Relaxed structures: Ti3NbSi2

In Ti3NbSi2, every Ti atom was replaced by Zr, Hf or Ta. Each began in the structure of Ti3NbSi2, and the atoms and the lattice relaxed within its symmetry.

Ti3NbSi2 (Cmcm), relaxed in BEEF-vdW (VASP):
{"group": "Cmcm", "cell": {"a": 4.99, "b": 8.689, "c": 8.679}, "sites": [["Nb", "4c", 0, 0.4058, 0.75], ["Si", "8e", 0.2477, 0, 0], ["Ti", "4c", 0, 0.0956, 0.75], ["Ti", "8f", 0, 0.2511, 0.0931]]}

Zr3NbSi2 (Cmcm), relaxed in PBEsol (VASP):
{"group": "Cmcm", "cell": {"a": 5.239, "b": 9.201, "c": 8.972}, "sites": [["Nb", "4c", 0, 0.4129, 0.75], ["Si", "8e", 0.2415, 0.5, 0], ["Zr", "4c", 0, 0.0976, 0.75], ["Zr", "8f", 0, 0.248, 0.0916]]}

Zr3NbSi2 (Cmcm), relaxed in BEEF-vdW (VASP):
{"group": "Cmcm", "cell": {"a": 5.279, "b": 9.286, "c": 9.072}, "sites": [["Nb", "4c", 0, 0.413, 0.75], ["Si", "8e", 0.2413, 0.5, 0], ["Zr", "4c", 0, 0.0968, 0.75], ["Zr", "8f", 0, 0.248, 0.0908]]}

Ta3NbSi2 (Cmcm), relaxed in r2SCAN (VASP):
{"group": "Cmcm", "cell": {"a": 5.07, "b": 8.732, "c": 8.727}, "sites": [["Nb", "4c", 0, 0.4151, 0.25], ["Si", "8e", 0.25, 0, 0], ["Ta", "4c", 0, 0.0881, 0.25], ["Ta", "8f", 0, 0.2501, 0.5863]]}

Ta3NbSi2 (Cmcm), relaxed in PBEsol (VASP):
{"group": "Cmcm", "cell": {"a": 5.06, "b": 8.678, "c": 8.671}, "sites": [["Nb", "4c", 0, 0.4148, 0.75], ["Si", "8e", 0.2498, 0.5, 0], ["Ta", "4c", 0, 0.0891, 0.75], ["Ta", "8f", 0, 0.25, 0.0869]]}

Ta3NbSi2 (Cmcm), relaxed in BEEF-vdW (VASP):
{"group": "Cmcm", "cell": {"a": 5.094, "b": 8.757, "c": 8.751}, "sites": [["Nb", "4c", 0, 0.415, 0.25], ["Si", "8e", 0.2498, 0.5, 0], ["Ta", "4c", 0, 0.0886, 0.25], ["Ta", "8f", 0, 0.25, 0.5866]]}
